Relaxed structures: F-43m GaSb(110) on P42/mnm MgH2(100)

1 cell of GaSb(110) on 2 of MgH2(100), with [1-10] along [010]; the film is strained by +3.4% and −2.2% in the plane and +0.4% along its normal. The learned potential PET-MAD placed the film on the substrate, for up to three pairs of terminations. DFT then relaxed up to 6 Å on each side of the interface, with the rest of the substrate held and the rest of the film rigid, and the same atoms of each slab alone.

The interface (11 Ga, 36 H, 18 Mg and 11 Sb atoms), relaxed in r2SCAN+rVV10:
76
Lattice="0 4.4675 0 -5.9754 0 0 0 0 57.6" pbc="T T F"
H -4.485 0.658 7.161
H -1.498 0.658 7.161
Mg -2.99 0.104 8.127
Mg -0.003 0.104 8.127
H -4.484 3.487 8.96
H -1.496 3.487 8.96
H -2.987 1.291 9.588
H 0.001 1.291 9.588
Mg -4.48 2.234 10.399
Mg -1.492 2.234 10.399
H -5.974 3.107 11.269
H -2.986 3.107 11.269
H -4.481 0.877 11.769
H -1.493 0.877 11.769
Mg -2.988 0 12.62
Mg 0 0 12.62
H -4.481 3.596 13.492
H -1.494 3.596 13.492
H -2.988 1.362 13.982
H 0 1.362 13.982
Mg -4.481 2.234 14.854
Mg -1.494 2.234 14.854
H -2.988 3.106 15.726
H 0 3.106 15.726
H -4.481 0.872 16.215
H -1.494 0.872 16.215
Mg -2.988 0 17.087
Mg 0 0 17.087
H -4.481 3.596 17.959
H -1.494 3.596 17.959
H -2.988 1.362 18.449
H 0 1.362 18.449
Mg -4.481 2.234 19.321
Mg -1.494 2.234 19.321
H -2.988 3.106 20.193
H 0 3.106 20.193
H -4.481 0.872 20.683
H -1.494 0.872 20.683
Mg -2.987 4.461 21.562
Mg 0 4.465 21.556
H -4.488 3.577 22.414
H -1.487 3.568 22.394
H -5.973 1.339 22.943
H -2.989 1.335 22.935
Mg -1.492 2.204 23.771
Mg -4.484 2.281 23.823
H -2.922 3.157 24.553
H -0.073 3.156 24.634
H -4.46 0.946 25.125
H -1.51 0.923 25.333
Mg -3.056 4.402 25.968
Mg -5.901 4.451 26.048
H -4.449 3.461 26.607
H -1.752 3.637 27.179
Sb -5.661 1.41 28.522
Ga -1.122 3.635 28.795
Sb -2.866 3.571 30.746
Ga -4.307 1.333 30.754
Sb -5.833 1.353 32.904
Ga -1.319 3.588 32.895
Ga -4.306 1.35 35.059
Sb -2.839 3.583 35.059
Sb -5.826 1.349 37.227
Ga -1.319 3.584 37.227
Ga -4.306 1.35 39.395
Sb -2.839 3.583 39.395
Sb -5.826 1.349 41.563
Ga -1.319 3.584 41.563
Ga -4.306 1.35 43.731
Sb -2.839 3.583 43.731
Sb -5.804 1.356 45.917
Ga -1.304 3.59 45.885
Sb -2.854 3.596 48.035
Ga -4.331 1.364 48.155
Ga -0.869 3.591 49.748
Sb -5.604 1.357 50.498

The strained slab of F-43m GaSb(110) alone (11 Ga and 11 Sb atoms), relaxed in r2SCAN+rVV10:
22
Lattice="0 4.4675 0 -5.9754 0 0 0 0 35.84" pbc="T T F"
Sb -5.592 1.349 6.814
Ga -0.858 3.583 7.569
Ga -4.331 1.349 9.169
Sb -2.845 3.582 9.277
Sb -5.799 1.345 11.397
Ga -1.296 3.58 11.437
Ga -4.297 1.343 13.584
Sb -2.829 3.576 13.584
Sb -5.817 1.342 15.752
Ga -1.309 3.576 15.752
Ga -4.297 1.343 17.92
Sb -2.829 3.576 17.92
Sb -5.817 1.342 20.088
Ga -1.309 3.576 20.088
Ga -4.297 1.343 22.256
Sb -2.829 3.576 22.256
Sb -5.794 1.349 24.442
Ga -1.295 3.583 24.41
Sb -2.845 3.589 26.56
Ga -4.322 1.357 26.68
Ga -0.859 3.583 28.273
Sb -5.594 1.35 29.023
